Relaxed surfaces of CdSnP2 (I-42d)

Miller indices refer to the conventional cell with roughly a = 5.9 Å, c = 11.6 Å. A slab's termination, or an adsorbate's site, needn't be the most stable one. Unless it was free, the lattice is the bulk crystal's, which may come from another functional.

A (103) slab (16 Cd, 32 P and 16 Sn atoms), relaxed in r2SCAN with the first 22 atoms held:
64
Lattice="5.9321 0 0 0 21.2432 0 0 0 27.3372" pbc="T T F"
Cd 2.966 7.918 11.644
Cd 0 18.54 11.644
P 1.438 9.952 12.049
P 4.404 20.574 12.049
Cd 0 1.365 12.454
Cd 2.966 11.986 12.454
P 4.449 3.437 12.834
P 1.483 14.059 12.834
Sn 0 5.433 13.264
Sn 2.966 16.055 13.264
P 4.494 7.467 13.669
P 1.528 18.089 13.669
Sn 0 9.502 14.074
Sn 2.966 20.123 14.074
P 1.483 0.876 14.503
P 4.449 11.498 14.503
Cd 2.966 2.948 14.883
Cd 0 13.57 14.883
P 1.438 4.983 15.288
P 4.404 15.604 15.288
Cd 2.966 7.017 15.693
Cd 0 17.638 15.693
P 2.272 6.049 7.605
P 4.2 0.013 7.86
P 1.455 10.551 7.905
Sn 5.229 18.893 8.211
Sn 2.727 8.421 8.292
P 3.824 4.725 8.426
P 1.184 14.828 8.539
Cd 5.883 1.469 8.809
Cd 2.585 12.726 8.781
Cd 0.028 6.052 9.062
Cd 2.625 16.64 9.484
P 1.473 19 9.5
P 4.709 8.264 9.729
Sn 0.03 10.408 9.995
Sn 2.928 21.007 10.035
P 4.513 12.415 10.416
P 1.634 1.899 10.519
Sn 0.068 14.455 10.735
Sn 3.044 4.059 10.773
P 4.467 16.446 11.246
P 1.403 5.878 11.27
P 1.501 9.11 16.091
P 4.369 19.679 16.067
Sn 0.078 0.254 16.564
Sn 3.034 11.102 16.602
P 4.6 2.414 16.818
P 1.547 13.141 16.921
Sn 5.894 4.549 17.302
Sn 2.996 15.149 17.342
P 1.743 17.293 17.608
P 4.439 6.557 17.837
Cd 5.591 8.916 17.853
Cd 2.995 19.504 18.275
Cd 2.917 2.844 18.528
Cd 5.551 12.83 18.556
P 4.15 10.728 18.798
P 0.858 20.831 18.911
Sn 5.693 17.135 19.045
Sn 2.263 6.664 19.126
P 4.421 15.006 19.432
P 1.234 4.3 19.477
P 5.238 19.507 19.732

A (001) slab (12 Cd, 24 P and 12 Sn atoms), relaxed in r2SCAN with the first 24 atoms held:
48
Lattice="8.3893 0 0 0 8.3893 0 0 0 30.3301" pbc="T T F"
P 2.065 0.032 11.54
P 2.129 4.163 11.54
P 6.26 4.227 11.54
P 6.324 8.357 11.54
Sn 2.097 2.097 12.99
Cd 6.292 2.097 12.99
Cd 2.097 6.292 12.99
Sn 6.292 6.292 12.99
P 0.032 2.129 14.44
P 4.163 2.065 14.44
P 4.227 6.324 14.44
P 8.357 6.26 14.44
Cd 0 0 15.89
Sn 4.195 0 15.89
Sn 0 4.195 15.89
Cd 4.195 4.195 15.89
P 6.26 0.032 17.34
P 2.065 4.227 17.34
P 6.324 4.163 17.34
P 2.129 8.357 17.34
Cd 2.097 2.097 18.79
Sn 6.292 2.097 18.79
Sn 2.097 6.292 18.79
Cd 6.292 6.292 18.79
Sn 6.258 2.299 6.744
Cd 6.259 5.071 7.452
Sn 1.982 5.31 7.529
Cd 2.073 2.262 7.96
P 8.332 6.377 8.479
P 4.427 2.1 8.623
P 8.124 2.05 8.62
P 4.119 6.205 8.592
Sn 4.202 4.165 10.113
Cd 8.377 4.204 10.079
Cd 4.204 8.338 10.065
Sn 8.373 8.371 10.068
P 4.285 2.11 20.25
P 8.3 2.085 20.25
P 4.106 6.247 20.261
P 0.088 6.34 20.26
Sn 4.372 4.2 21.741
Cd 8.132 4.234 21.741
Cd 4.451 8.352 21.744
Sn 8.213 8.385 21.742
P 2.168 1.079 22.705
P 2.027 3.118 22.701
P 6.266 5.199 23.261
P 6.318 7.385 23.261

A (001) slab (12 Cd, 24 P and 12 Sn atoms), relaxed in r2SCAN:
48
Lattice="5.9321 0 0 0 11.8642 0 0 0 31.7801" pbc="T T F"
P 3.813 2.262 7.135
P 2.145 3.719 7.148
Sn 0.007 2.986 8.547
Sn 5.235 8.24 8.753
Cd 3.292 0.485 8.855
Cd 2.629 5.512 8.857
P 4.575 10.406 9.93
P 1.414 7.444 10.023
P 1.336 1.483 10.14
P 4.624 4.519 10.13
Cd 2.996 8.944 11.441
Cd 3.009 2.971 11.488
Sn 0.083 5.962 11.609
Sn 0.027 11.79 11.561
P 4.467 1.409 12.969
P 1.555 4.485 13.011
P 4.475 7.422 12.973
P 1.537 10.378 12.999
Cd 0.028 2.942 14.406
Sn 3.028 5.945 14.438
Sn 2.996 11.859 14.45
Cd 0.035 8.893 14.465
P 1.548 1.483 15.89
P 4.457 4.438 15.874
P 1.581 7.415 15.89
P 4.457 10.392 15.906
Sn 2.996 2.972 17.331
Cd 0.035 5.938 17.315
Sn 3.028 8.886 17.342
Cd 0.028 0.024 17.374
P 4.467 1.558 18.811
P 1.537 4.453 18.781
P 4.475 7.408 18.807
P 1.555 10.346 18.769
Sn 0.027 3.04 20.219
Sn 0.083 8.868 20.171
Cd 2.996 5.886 20.339
Cd 3.009 11.859 20.292
P 1.336 1.483 21.641
P 4.624 10.311 21.65
P 4.575 4.425 21.85
P 1.414 7.386 21.757
Cd 3.292 2.481 22.925
Cd 2.629 9.318 22.923
Sn 5.235 6.591 23.027
Sn 0.007 11.844 23.233
P 3.813 0.704 24.646
P 2.145 11.111 24.632
